Relaxed crystal structures

Sr2VO3Cl (P4/nmm), relaxed in r2SCAN:
{"group": "P4/nmm", "origin": 2, "cell": {"a": 3.934, "c": 14.238}, "sites": [["Sr", "2c", 0.25, 0.25, 0.0928], ["Sr", "2c", 0.25, 0.25, 0.3424], ["V", "2c", 0.25, 0.25, 0.7863], ["O", "2c", 0.25, 0.25, 0.9226], ["O", "4f", 0.75, 0.25, 0.2303], ["Cl", "2c", 0.25, 0.25, 0.5785]]}

Ca2VO3Cl (P4/nmm), relaxed in r2SCAN:
{"group": "P4/nmm", "origin": 2, "cell": {"a": 3.848, "c": 13.564}, "sites": [["Ca", "2c", 0.25, 0.25, 0.09], ["Ca", "2c", 0.25, 0.25, 0.3346], ["V", "2c", 0.25, 0.25, 0.7851], ["O", "2c", 0.25, 0.25, 0.9278], ["O", "4f", 0.75, 0.25, 0.2288], ["Cl", "2c", 0.25, 0.25, 0.582]]}

Ca2VO3I (P21/m), relaxed in r2SCAN:
{"group": "P2_1/m", "cell": {"a": 3.966, "b": 3.827, "c": 15.871, "beta": 90}, "sites": [["Ca", "2e", 0.2196, 0.25, 0.0771], ["Ca", "2e", 0.2507, 0.25, 0.2822], ["V", "2e", 0.2496, 0.25, 0.8176], ["O", "2e", 0.2225, 0.25, 0.9386], ["O", "2e", 0.7482, 0.25, 0.8068], ["O", "2e", 0.751, 0.25, 0.1939], ["I", "2e", 0.25, 0.25, 0.612]]}

KLaTcO4 (P4/nmm), relaxed in r2SCAN:
{"group": "P4/nmm", "origin": 2, "cell": {"a": 3.98, "c": 12.999}, "sites": [["La", "2c", 0.25, 0.25, 0.1082], ["K", "2c", 0.25, 0.25, 0.4061], ["Tc", "2c", 0.25, 0.25, 0.7541], ["O", "2c", 0.25, 0.25, 0.9289], ["O", "4f", 0.75, 0.25, 0.2258], ["O", "2c", 0.25, 0.25, 0.6115]]}

KLaTcO4 (P4/nmm), relaxed in r2SCAN:
{"group": "P4/nmm", "origin": 2, "cell": {"a": 4.016, "c": 13.204}, "sites": [["La", "2c", 0.25, 0.25, 0.0973], ["K", "2c", 0.25, 0.25, 0.4017], ["Tc", "2c", 0.25, 0.25, 0.7428], ["O", "2a", 0.75, 0.25, 0], ["O", "4f", 0.75, 0.25, 0.2321], ["O", "2c", 0.25, 0.25, 0.6044]]}

KLaTcO4 (Cmcm), relaxed in r2SCAN:
{"group": "Cmcm", "cell": {"a": 5.532, "b": 12.696, "c": 5.58}, "sites": [["Tc", "4c", 0, 0.2509, 0.25], ["La", "4c", 0, 0.6073, 0.25], ["K", "4c", 0, 0.9024, 0.25], ["O", "4c", 0, 0.4248, 0.25], ["O", "4c", 0, 0.099, 0.25], ["O", "8d", 0.25, 0.25, 0]]}

KLaTcO4 (C2/m), relaxed in r2SCAN:
{"group": "C2/m", "cell": {"a": 13.445, "b": 3.934, "c": 7.906, "beta": 108.94}, "sites": [["Tc", "2a", 0, 0, 0], ["Tc", "2c", 0, 0, 0.5], ["La", "4i", 0.6421, 0, 0.3226], ["K", "4i", 0.6529, 0, 0.8366], ["O", "2b", 0, 0.5, 0], ["O", "2d", 0, 0.5, 0.5], ["O", "4i", -0.0125, 0, 0.2441], ["O", "4i", 0.1559, 0, 0.1369], ["O", "4i", 0.1636, 0, 0.5459]]}
